Relaxed structures from a DFT study of the gas-phase reaction MoO2Br2 + SiF(OSiH3)3 → MoO2BrF + SiBr(OSiH3)3; second reactant: a molecular model of a fluoride, surface modeled: silica

They can include metastable forms and fragments. Learned potentials proposed many of the starting structures.

A free molecule (1 Br, 1 F, 1 Mo and 2 O atoms, singlet), relaxed in ωB97X-D3(BJ):
5
pbc="F F F"
Mo 0.069 -0.079 -0.072
Br -1.054 1.416 1.412
F -1.004 -0.545 -1.494
O 1.461 0.638 -0.614
O 0.528 -1.431 0.768

The reactants' complex (2 Br, 1 F, 9 H, 1 Mo, 5 O and 4 Si atoms, singlet), relaxed in ωB97X-D3(BJ):
22
pbc="F F F"
Mo -0.722 0.559 3.008
Br -2.675 1.906 2.753
Br -1.043 -1.806 2.973
O 0.497 1.028 1.972
O -0.16 0.895 4.525
F -1.591 0.026 0.39
Si -0.485 -0.12 -0.77
O 0.062 1.341 -1.127
Si 0.346 2.866 -0.572
H -0.667 3.232 0.447
H 1.71 2.945 0
H 0.238 3.781 -1.733
O 0.663 -1.111 -0.233
Si 2.188 -1.1 0.396
H 2.962 -2.154 -0.302
H 2.128 -1.408 1.843
H 2.819 0.222 0.172
O -1.223 -0.777 -2.037
Si -1.251 -2.258 -2.762
H -2.213 -2.186 -3.885
H -1.683 -3.29 -1.787
H 0.102 -2.592 -3.272
